Relaxed structures: BiTeCl on CdPSe3

In the stack, the two sheets are strained by up to about 3% to share a cell.

The stack (Bi9Cd8Cl9P8Se24Te9), relaxed in r2SCAN+rVV10:
67
Lattice="12.8966 0 0 -6.4483 11.1688 0 0 0 24.3116" pbc="T T F"
Se -1.012 1.901 6.982
Se 5.436 1.899 6.982
Se 2.083 3.762 6.982
Se 8.534 3.757 6.983
Se -1.075 5.51 6.987
Se 5.377 5.511 6.982
Se -4.233 7.485 6.984
Se 2.215 7.482 6.985
Se -1.14 9.345 6.986
Se 5.309 9.344 6.982
Se -4.298 11.095 6.981
Se 2.149 11.092 6.983
P 0 3.722 7.638
P 6.448 3.722 7.634
P -3.225 9.309 7.638
P 3.226 9.307 7.636
Cd 3.225 1.861 8.717
Cd 9.672 1.862 8.72
Cd 0 7.445 8.72
Cd 6.448 7.446 8.72
Cd 0 -0.001 8.83
Cd 6.447 0.001 8.835
Cd -3.224 5.583 8.834
Cd 3.224 5.586 8.834
P 0 3.72 9.91
P 6.448 3.721 9.902
P -3.227 9.312 9.91
P 3.228 9.307 9.906
Se 1.084 1.929 10.546
Se 4.228 11.143 10.549
Se 7.511 1.932 10.565
Se -2.08 3.684 10.578
Se 4.361 3.7 10.55
Se 1.008 5.541 10.575
Se 7.467 5.538 10.556
Se -2.153 7.528 10.567
Se 4.302 7.525 10.574
Se -5.315 9.265 10.562
Se 1.146 9.264 10.562
Se -2.212 11.132 10.572
Cl 8.915 2.655 13.944
Cl 2.466 6.378 13.942
Cl -3.982 10.102 13.948
Cl 4.613 2.635 13.958
Cl 0.299 2.663 13.959
Cl -1.835 6.362 13.952
Cl 6.747 6.387 13.956
Cl 0.299 10.109 13.952
Cl 4.613 10.082 13.958
Bi 0.311 0.169 15.546
Bi 4.609 0.17 15.537
Bi 8.907 0.171 15.544
Bi -1.84 3.893 15.536
Bi 2.459 3.895 15.545
Bi 6.759 3.892 15.546
Bi -3.989 7.617 15.544
Bi 0.311 7.615 15.543
Bi 4.609 7.616 15.536
Te 2.458 1.413 17.286
Te 6.761 1.412 17.286
Te 11.057 1.408 17.285
Te 0.312 5.136 17.285
Te 4.609 5.131 17.286
Te 8.905 5.136 17.285
Te -1.839 8.854 17.285
Te 2.457 8.858 17.285
Te 6.76 8.858 17.285
